Relaxed surfaces of Sr5Al5Ge (P-6m2)

Miller indices refer to the conventional cell with roughly a = 5.8 Å, c = 10.7 Å. A slab's termination, or an adsorbate's site, needn't be the most stable one. Unless it was free, the lattice is the bulk crystal's, which may come from another functional.

A (0001) slab with Al5Sr4 beyond the crystal's formula (10 Al, 1 Ge and 9 Sr atoms), relaxed in r2SCAN:
20
Lattice="5.7613 0 0 -2.8807 4.9895 0 0 0 32.7451" pbc="T T F"
Sr 2.881 1.663 7.889
Al 0 0 8.769
Sr 0 3.326 9.272
Al 1.485 0.857 10.986
Al 4.276 0.857 10.986
Al 2.881 3.275 10.986
Sr 0 3.326 12.949
Al 0 0 13.054
Sr 2.881 1.663 14.339
Sr 0 0 16.373
Ge 0 3.326 16.373
Sr 2.881 1.663 18.406
Al 0 0 19.691
Sr 0 3.326 19.796
Al 1.485 0.857 21.759
Al 4.276 0.857 21.759
Al 2.881 3.275 21.759
Sr 0 3.326 23.473
Al 0 0 23.976
Sr 2.881 1.663 24.856

A (0001) slab with Al10Sr10 beyond the crystal's formula (20 Al, 2 Ge and 20 Sr atoms), relaxed in r2SCAN:
42
Lattice="5.7613 0 0 0 9.9789 0 0 0 36.8586" pbc="T T F"
Sr 0 0.094 7.554
Sr 2.881 1.738 9.939
Sr 0 6.565 9.889
Al 0 9.978 10.838
Al 2.881 4.986 10.887
Sr 2.881 8.326 11.199
Sr 0 3.307 11.329
Al 1.392 5.856 13.042
Al 4.369 5.856 13.042
Al 1.486 0.841 13.053
Al 4.275 0.841 13.053
Al 2.881 3.268 13.052
Al 0 8.256 13.055
Sr 0 3.318 15.012
Sr 2.881 8.312 14.983
Al 2.881 4.989 15.112
Al 0 9.968 15.12
Sr 2.881 1.657 16.393
Sr 0 6.648 16.39
Ge 0 3.323 18.429
Sr 2.881 4.989 18.429
Ge 2.881 8.309 18.429
Sr 0 9.971 18.429
Sr 2.881 1.657 20.465
Sr 0 6.648 20.469
Al 2.881 4.989 21.747
Al 0 9.968 21.739
Sr 0 3.318 21.846
Sr 2.881 8.312 21.875
Al 1.486 0.841 23.806
Al 4.275 0.841 23.806
Al 2.881 3.268 23.807
Al 1.392 5.856 23.816
Al 4.369 5.856 23.816
Al 0 8.256 23.804
Sr 0 3.307 25.529
Sr 2.881 8.326 25.66
Al 2.881 4.986 25.972
Al 0 9.978 26.021
Sr 2.881 1.738 26.92
Sr 0 6.565 26.97
Sr 0 0.094 29.305

A (0001) slab with Sr4 beyond the crystal's formula (10 Al, 2 Ge and 14 Sr atoms), relaxed in r2SCAN:
26
Lattice="5.7613 0 0 0 9.9789 0 0 0 30.2428" pbc="T T F"
Sr 0 3.901 7.074
Sr 0 0.483 9.643
Sr 2.881 5.006 9.662
Ge 0 3.604 10.112
Sr 0 6.718 11.824
Sr 2.881 2.026 11.947
Al 0 0.179 12.959
Al 2.881 5.279 13.037
Sr 2.881 8.549 13.238
Sr 0 3.559 13.329
Al 1.487 1.093 15.096
Al 4.274 1.093 15.096
Al 2.881 3.507 15.131
Al 1.393 6.082 15.147
Al 4.368 6.082 15.147
Al 0 8.497 15.112
Sr 2.881 8.548 16.914
Sr 0 3.559 17.005
Al 0 0.289 17.206
Al 2.881 5.168 17.284
Sr 0 7.016 18.296
Sr 2.881 1.728 18.419
Ge 2.881 8.594 20.131
Sr 0 0.017 20.58
Sr 2.881 5.472 20.6
Sr 2.881 8.891 23.169

A (0001) slab with Al10Sr6 beyond the crystal's formula (20 Al, 2 Ge and 16 Sr atoms), relaxed in r2SCAN:
38
Lattice="5.7613 0 0 0 9.9789 0 0 0 32.7451" pbc="T T F"
Sr 0 6.671 7.963
Al 2.881 5.08 8.788
Al 0 9.887 8.946
Sr 0 3.129 8.978
Sr 2.881 8.523 9.137
Al 2.881 3.299 10.914
Al 1.47 0.877 11.021
Al 4.292 0.877 11.021
Al 1.401 5.824 10.952
Al 4.36 5.824 10.952
Al 0 8.241 11.043
Sr 0 3.322 12.91
Al 2.881 4.989 13.034
Sr 2.881 8.323 12.952
Al 0 9.971 13.095
Sr 2.881 1.672 14.349
Sr 0 6.638 14.302
Ge 0 3.31 16.373
Sr 2.881 5.003 16.373
Ge 2.881 8.321 16.373
Sr 0 9.957 16.373
Sr 2.881 1.672 18.396
Sr 0 6.638 18.443
Al 2.881 4.989 19.712
Al 0 9.971 19.65
Sr 0 3.322 19.835
Sr 2.881 8.323 19.793
Al 1.47 0.877 21.724
Al 4.292 0.877 21.724
Al 0 8.241 21.702
Al 2.881 3.299 21.831
Al 1.401 5.824 21.793
Al 4.36 5.824 21.793
Sr 2.881 8.523 23.609
Sr 0 3.129 23.767
Al 0 9.887 23.799
Al 2.881 5.08 23.957
Sr 0 6.671 24.782

A (0001) slab (5 Al, 1 Ge and 5 Sr atoms), relaxed in RPBE with the first 6 atoms held:
11
Lattice="5.8558 0 0 -2.9279 5.0713 0 0 0 24.163" pbc="T T F"
Al 1.519 0.877 11.036
Al 4.337 0.877 11.036
Al 2.928 3.318 11.036
Sr 0 3.381 12.962
Al 0 0 13.129
Sr 2.928 1.69 14.371
Sr 2.928 1.69 7.842
Al 0 0 8.811
Sr 0 3.381 9.316
Ge 0 3.381 16.062
Sr 0 0 16.548

A (0001) slab (5 Al, 1 Ge and 5 Sr atoms), relaxed in RPBE with the first 7 atoms held:
11
Lattice="5.8558 0 0 -2.9279 5.0713 0 0 0 24.163" pbc="T T F"
Sr 2.928 1.69 6.592
Al 0 0 7.561
Sr 0 3.381 8.066
Al 1.519 0.877 9.786
Al 4.337 0.877 9.786
Al 2.928 3.318 9.786
Sr 0 3.381 11.712
Al 0 0 11.934
Sr 2.928 1.69 13.491
Ge 0 3.381 14.902
Sr 0 0 15.429

A (0001) slab (5 Al, 1 Ge and 5 Sr atoms), relaxed in RPBE with the first 5 atoms held:
11
Lattice="5.8558 0 0 -2.9279 5.0713 0 0 0 24.163" pbc="T T F"
Sr 0 0 6.365
Ge 0 3.381 6.851
Sr 2.928 1.69 8.542
Al 0 0 9.785
Sr 0 3.381 9.951
Al 1.511 0.873 11.927
Al 4.345 0.873 11.927
Al 2.928 3.326 11.927
Sr 0 3.381 13.635
Al 0 0 14.16
Sr 2.928 1.69 15.116

A (0001) slab with H added as an adsorbate (5 Al, 1 Ge, 1 H and 5 Sr atoms), relaxed in RPBE with the first 5 atoms held:
12
Lattice="5.8558 0 0 -2.9279 5.0713 0 0 0 24.163" pbc="T T F"
Sr 0 0 6.365
Ge 0 3.381 6.851
Sr 2.928 1.69 8.542
Al 0 0 9.785
Sr 0 3.381 9.951
Al 1.546 0.893 11.832
Al 4.379 0.878 11.97
Al 2.949 3.353 11.97
Sr 0.005 3.384 13.634
Al 2.886 5.047 14.243
Sr 2.886 1.666 15.1
H 1.571 4.288 15.308

A (0001) slab with H added as an adsorbate (5 Al, 1 Ge, 1 H and 5 Sr atoms), relaxed in RPBE with the first 7 atoms held:
12
Lattice="5.8558 0 0 -2.9279 5.0713 0 0 0 24.163" pbc="T T F"
Sr 2.928 1.69 6.592
Al 0 0 7.561
Sr 0 3.381 8.066
Al 1.519 0.877 9.786
Al 4.337 0.877 9.786
Al 2.928 3.318 9.786
Sr 0 3.381 11.712
Al 5.853 0.002 11.899
Sr 2.982 1.656 13.231
Ge 0.022 3.349 14.859
Sr -2.823 4.995 15.31
H -0.579 3.747 16.331

A (0001) slab with OH added as an adsorbate (5 Al, 1 Ge, 1 H, 1 O and 5 Sr atoms), relaxed in RPBE with the first 5 atoms held:
13
Lattice="5.8558 0 0 -2.9279 5.0713 0 0 0 24.163" pbc="T T F"
Sr 0 0 6.365
Ge 0 3.381 6.851
Sr 2.928 1.69 8.542
Al 0 0 9.785
Sr 0 3.381 9.951
Al 1.542 0.886 11.875
Al 4.315 0.887 11.877
Al 2.93 3.325 11.911
Sr 0.004 3.386 13.74
Al 0.009 0.067 13.978
Sr 2.907 1.507 15.256
O 0.053 4.331 16.031
H -0.585 4.046 16.705

A (0001) slab with OH added as an adsorbate (5 Al, 1 Ge, 1 H, 1 O and 5 Sr atoms), relaxed in RPBE with the first 5 atoms held:
13
Lattice="5.8558 0 0 -2.9279 5.0713 0 0 0 24.163" pbc="T T F"
Sr 0 0 6.365
Ge 0 3.381 6.851
Sr 2.928 1.69 8.542
Al 0 0 9.785
Sr 0 3.381 9.951
Al 1.536 0.897 11.852
Al 4.363 0.869 11.958
Al 2.934 3.354 11.951
Sr -0.011 3.393 13.666
Al 5.851 0.004 14.165
Sr 2.832 1.731 15.06
O 1.672 4.011 15.473
H 1.839 4.343 16.372
